Relaxed point defects in MgIn2Se4 (I-4)

Each is one defect in a periodic cell, named by the atoms that it adds and removes. Nearby atoms may have rearranged, and its site needn't be the most stable one. Unless it was free, the lattice is the bulk crystal's, which may come from another functional.

As in place of one Se atom (AsIn16Mg8Se31, charge +1), loosely relaxed in r2SCAN+rVV10:
56
Lattice="-11.6667 0 0 0 -11.6667 0 -5.8333 -5.8333 11.5767" pbc="T T T"
Mg -5.845 -11.559 0.05
Mg -11.646 -5.802 0.02
In -8.632 -2.983 0.022
In -2.99 -3.08 0.06
In -2.787 -8.631 0.213
As -10.715 -10.179 0.974
Se -7.466 -7.217 1.508
Se -4.216 -10.313 1.598
Se -4.372 -4.599 1.598
Se -10.056 -4.507 1.581
Se -1.685 -1.453 1.609
Se -7.409 -1.296 1.559
Se -1.604 -6.909 1.718
In -11.723 -8.659 2.88
In -5.852 -8.737 2.869
In -11.655 -2.948 2.918
In -5.875 -2.922 2.904
Se -4.245 -13.068 4.237
Se -10.095 -12.984 4.201
Se -13.259 -10.277 4.227
Se -7.423 -10.34 4.186
Se -4.294 -7.162 4.233
Se -7.467 -4.488 4.247
Se -10.047 -7.215 4.257
Se -13.274 -4.434 4.299
In -11.697 -5.857 5.742
Mg -8.757 -14.541 5.765
In -5.826 -11.696 5.754
In -11.674 -11.631 5.763
Mg -8.716 -8.828 5.773
Mg -2.925 -8.719 5.757
In -5.836 -5.785 5.783
Mg -14.601 -14.557 5.884
Se -7.16 -13.29 7.334
Se -4.518 -10.044 7.264
Se -12.984 -7.443 7.33
Se -10.342 -4.235 7.342
Se -12.975 -13.208 7.358
Se -10.288 -10.092 7.351
Se -7.118 -7.465 7.375
Se -4.517 -4.257 7.408
In -9.042 -6.156 8.371
In -14.523 -11.528 8.62
In -8.725 -11.704 8.669
In -14.551 -5.849 8.671
Se -16.138 -13.042 9.915
Se -16.025 -7.627 9.887
Se -12.998 -15.918 9.99
Se -12.868 -10.108 10.02
Se -7.19 -10.098 10.031
Se -10.2 -13.345 10.052
Se -10.362 -7.386 10.144
Se -6.545 -15.732 10.726
In -14.667 -14.549 11.448
Mg -11.671 -11.801 11.54
Mg -5.923 -6.474 11.456

As in place of one Se atom (AsIn16Mg8Se31, charge +3), loosely relaxed in r2SCAN+rVV10:
56
Lattice="-11.6667 0 0 0 -11.6667 0 -5.8333 -5.8333 11.5767" pbc="T T T"
Mg -11.576 -5.885 0.032
Mg -5.958 -5.909 0.007
In -8.535 -9.057 0.085
In -3.058 -3.016 0.144
As -9.368 -11.517 1.175
Se -7.302 -1.255 1.285
Se -1.709 -7.071 1.434
Se -1.643 -1.304 1.54
Se -4.202 -10.335 1.557
Se -7.453 -7.26 1.621
Se -10.064 -4.478 1.614
Se -4.552 -4.464 1.634
In -5.765 -8.744 2.915
In -11.671 -2.835 2.878
In -5.905 -2.841 3.133
In -12.237 -8.358 3.284
Se -13.303 -4.439 4.126
Se -4.299 -12.873 4.244
Se -7.43 -10.294 4.204
Se -10.16 -7.182 4.16
Se -10.097 -12.954 4.256
Se -13.383 -10.349 4.317
Se -4.21 -7.227 4.339
Se -7.497 -4.453 4.323
Mg -2.932 -14.522 5.702
In -11.726 -5.749 5.716
Mg -8.759 -8.73 5.758
In -5.805 -5.803 5.811
Mg -8.763 -14.477 5.857
In -11.648 -11.603 5.853
In -5.904 -11.599 5.87
Mg -3.036 -8.814 5.997
Se -13.012 -13.273 7.287
Se -12.986 -7.393 7.34
Se -10.424 -4.168 7.27
Se -4.486 -4.149 7.324
Se -7.176 -13.21 7.435
Se -10.32 -9.979 7.362
Se -7.168 -7.4 7.364
Se -4.559 -10.135 7.563
In -8.884 -5.797 8.504
In -14.318 -5.524 8.497
In -14.668 -11.895 8.733
In -8.704 -11.527 8.705
Se -12.704 -15.713 9.847
Se -7.228 -15.977 9.898
Se -13.031 -10.193 9.901
Se -10.307 -13.116 9.994
Se -10.284 -7.442 9.991
Se -16.115 -13.47 10.233
Se -7.135 -10.012 10.185
Se -15.719 -6.722 10.573
Mg -6.628 -6.579 10.816
Mg -11.468 -17.35 11.377
In -8.794 -14.613 11.481
In -14.536 -8.967 11.521

As in place of one Se atom (AsIn16Mg8Se31, atomic moments summing to 0.5 μB), relaxed in r2SCAN+rVV10:
56
Lattice="-11.6667 0 0 0 -11.6667 0 -5.8333 -5.8333 11.5767" pbc="T T T"
In -8.706 -8.783 0.042
In -2.885 -8.763 0.031
Mg -11.656 -5.865 0.013
As -10.187 -10.384 1.46
Se -7.417 -1.322 1.517
Se -4.268 -10.345 1.565
Se -1.527 -7.197 1.587
Se -7.382 -7.135 1.556
Se -10.09 -4.508 1.554
Se -4.287 -4.527 1.561
Se -1.632 -1.379 1.572
In -11.61 -8.788 2.943
In -5.825 -8.728 2.882
In -11.678 -2.937 2.885
In -5.856 -2.917 2.873
Se -10.11 -13.002 4.213
Se -4.271 -13.022 4.217
Se -7.447 -10.277 4.212
Se -7.435 -4.471 4.23
Se -13.282 -10.291 4.274
Se -10.075 -7.158 4.272
Se -4.25 -7.185 4.255
Se -13.256 -4.477 4.254
Mg -8.764 -14.568 5.772
Mg -2.932 -14.574 5.788
In -11.696 -11.663 5.787
In -5.862 -11.67 5.754
Mg -14.597 -8.741 5.826
Mg -8.754 -8.729 5.809
In -11.673 -5.827 5.811
In -5.844 -5.821 5.782
Se -13.011 -13.271 7.344
Se -7.178 -13.267 7.327
Se -10.314 -10.094 7.337
Se -4.514 -10.105 7.334
Se -10.312 -4.227 7.347
Se -4.497 -4.236 7.339
Se -13.013 -7.415 7.364
Se -7.168 -7.417 7.354
In -14.599 -11.691 8.673
In -8.741 -11.68 8.668
In -14.577 -5.806 8.682
In -8.74 -5.819 8.675
Se -16.144 -7.466 9.945
Se -12.965 -15.92 9.995
Se -10.296 -13.252 10.036
Se -12.995 -10.128 10.003
Se -7.167 -10.129 10.04
Se -10.328 -7.39 10.013
Se -7.134 -15.979 10.072
Se -16.142 -13.254 10.054
In -14.576 -8.774 11.549
Mg -5.898 -6.052 11.52
Mg -11.657 -11.687 11.556
In -8.786 -8.791 11.564
Mg -11.66 -5.823 11.557

As in place of one Se atom (AsIn16Mg8Se31, charge +2, atomic moments summing to 0.6 μB), relaxed in r2SCAN+rVV10:
56
Lattice="-11.6667 0 0 0 -11.6667 0 -5.8333 -5.8333 11.5767" pbc="T T T"
Mg -11.66 -5.774 0.045
In -8.619 -2.994 0.013
Mg -5.81 -11.598 0.064
In -2.979 -3.075 0.055
In -2.83 -8.556 0.244
As -10.745 -10.09 1.005
Se -7.45 -7.23 1.539
Se -4.181 -10.319 1.592
Se -4.373 -4.593 1.593
Se -10.039 -4.506 1.583
Se -1.649 -1.436 1.586
Se -7.417 -1.299 1.555
Se -1.615 -6.874 1.748
In -5.82 -8.76 2.893
In -11.642 -2.948 2.918
In -5.882 -2.923 2.903
In -11.76 -8.598 2.965
Se -4.248 -13.061 4.218
Se -10.093 -12.975 4.203
Se -7.431 -10.352 4.164
Se -13.267 -10.293 4.229
Se -4.287 -7.16 4.245
Se -7.474 -4.488 4.245
Se -10.032 -7.188 4.276
Se -13.285 -4.428 4.273
In -5.841 -11.708 5.735
In -11.708 -5.826 5.734
Mg -8.753 -14.539 5.768
In -11.676 -11.637 5.774
Mg -8.704 -8.837 5.768
Mg -2.932 -8.731 5.766
In -5.851 -5.788 5.78
Mg -14.61 -14.558 5.859
Se -10.291 -10.089 7.347
Se -4.546 -10.058 7.263
Se -12.965 -7.449 7.312
Se -7.147 -13.296 7.351
Se -12.994 -13.224 7.357
Se -7.127 -7.464 7.381
Se -4.521 -4.255 7.401
Se -10.365 -4.217 7.352
In -9.105 -6.194 8.318
In -14.571 -11.564 8.595
In -14.554 -5.865 8.618
In -8.723 -11.695 8.655
Se -16.008 -7.636 9.865
Se -12.981 -15.973 9.99
Se -10.211 -13.34 10.039
Se -16.161 -13.097 9.973
Se -12.906 -10.148 9.993
Se -7.183 -10.102 10.028
Se -10.377 -7.423 10.13
Se -6.496 -15.677 10.802
In -14.547 -14.545 11.426
Mg -5.882 -6.486 11.423
Mg -11.672 -11.789 11.535

As in place of one Se atom (AsIn32Mg16Se63, charge -1), relaxed in r2SCAN+rVV10:
112
Lattice="0 -11.6667 -11.5767 -11.6667 0 -11.5767 11.6667 0 -11.5767" pbc="T T T"
Se -1.599 -10.284 -30.478
In -0.034 -11.645 -28.959
Mg -2.911 -8.744 -28.934
Se -4.491 -10.075 -27.388
Se 1.345 -10.075 -27.397
Se -1.347 -7.411 -27.384
In 2.91 -11.659 -26.065
In -8.73 -11.649 -26.031
Se -7.16 -10.068 -24.73
Se -1.335 -10.104 -24.707
Se 4.496 -10.107 -24.702
Se -4.498 -7.384 -24.713
Se 1.33 -7.386 -24.705
Se -1.335 -4.268 -24.704
Mg -5.858 -11.632 -23.171
In -2.928 -8.751 -23.162
In 2.916 -8.742 -23.16
Mg -0.007 -11.664 -23.15
Mg 5.835 -11.665 -23.148
Mg -11.597 -11.643 -23.102
In -8.845 -8.885 -23.059
Mg 0 -5.824 -23.149
Mg 5.84 -5.836 -23.147
Se -4.273 -10.329 -21.602
Se 1.566 -10.331 -21.603
Se 7.403 -10.335 -21.604
Se -7.403 -7.158 -21.644
Se -1.574 -7.16 -21.607
Se 4.26 -7.159 -21.596
Se -4.268 -4.508 -21.602
Se 1.564 -4.488 -21.604
Se -1.586 -1.329 -21.612
As -9.949 -10.545 -21.47
In -11.558 -8.885 -20.383
In -5.867 -8.724 -20.291
In -0.005 -8.744 -20.266
In 5.84 -8.749 -20.267
In -5.832 -2.921 -20.259
In -0.016 -2.902 -20.27
Se -7.409 -10.31 -18.912
Se -1.583 -10.304 -18.911
Se 4.25 -10.299 -18.912
Se -10.105 -7.192 -18.927
Se -4.253 -7.198 -18.917
Se 1.58 -7.19 -18.912
Se 7.411 -7.183 -18.91
Se -7.421 -4.472 -18.909
Se -1.588 -4.477 -18.912
Se 4.247 -4.462 -18.921
Se -4.248 -1.358 -18.913
Se 1.566 -1.381 -18.88
In 0.005 -11.663 -17.363
In -5.828 -11.648 -17.368
Mg -8.768 -8.732 -17.39
Mg -2.923 -8.747 -17.355
Mg 2.915 -8.746 -17.35
In -11.655 -5.85 -17.39
In -5.833 -5.836 -17.373
In -0.001 -5.826 -17.36
In 5.822 -5.825 -17.373
Mg -8.755 -2.914 -17.355
Mg -2.917 -2.915 -17.353
Mg 2.918 -2.923 -17.342
Se -4.48 -10.075 -15.797
Se 1.344 -10.076 -15.808
Se -7.188 -7.419 -15.817
Se -1.344 -7.424 -15.811
Se 4.489 -7.412 -15.812
Se -10.331 -4.245 -15.814
Se -4.489 -4.249 -15.807
Se 1.348 -4.25 -15.799
Se 7.174 -4.239 -15.814
Se -7.18 -1.586 -15.815
Se -1.349 -1.584 -15.801
Se 4.493 -1.578 -15.809
In -2.905 -11.654 -14.455
In -8.752 -5.824 -14.485
In -2.914 -5.838 -14.47
In 8.752 -5.825 -14.482
In -2.926 0 -14.476
In 2.906 -5.851 -14.446
Se -10.341 -1.568 -13.168
Se -1.32 -10.118 -13.106
Se -4.489 -7.399 -13.115
Se 1.354 -7.394 -13.098
Se -7.165 -4.277 -13.12
Se -1.326 -4.288 -13.114
Se 4.502 -4.263 -13.135
Se -4.509 -1.556 -13.117
Se 1.334 -1.551 -13.123
Se 7.164 -1.558 -13.13
In -2.878 -8.734 -11.556
Mg 5.825 -5.835 -11.579
In -8.767 -2.896 -11.6
In -2.916 -2.919 -11.586
In 2.918 -2.92 -11.58
In 8.745 -2.915 -11.576
Mg -0.005 -5.87 -11.55
Se -1.559 -7.179 -9.975
Se -4.251 -4.511 -10.021
Se 1.572 -4.501 -10.023
Se -7.41 -1.321 -10.034
Se -1.575 -1.327 -10.024
Se 4.265 -1.328 -10.021
In -5.833 -2.91 -8.711
In -0.002 -2.918 -8.691
Se -1.587 -4.463 -7.332
Se -4.253 -1.357 -7.34
Se 1.583 -1.356 -7.341
Mg -2.921 -2.908 -5.784
In 5.833 0 -5.789
Se -1.353 -1.58 -4.236
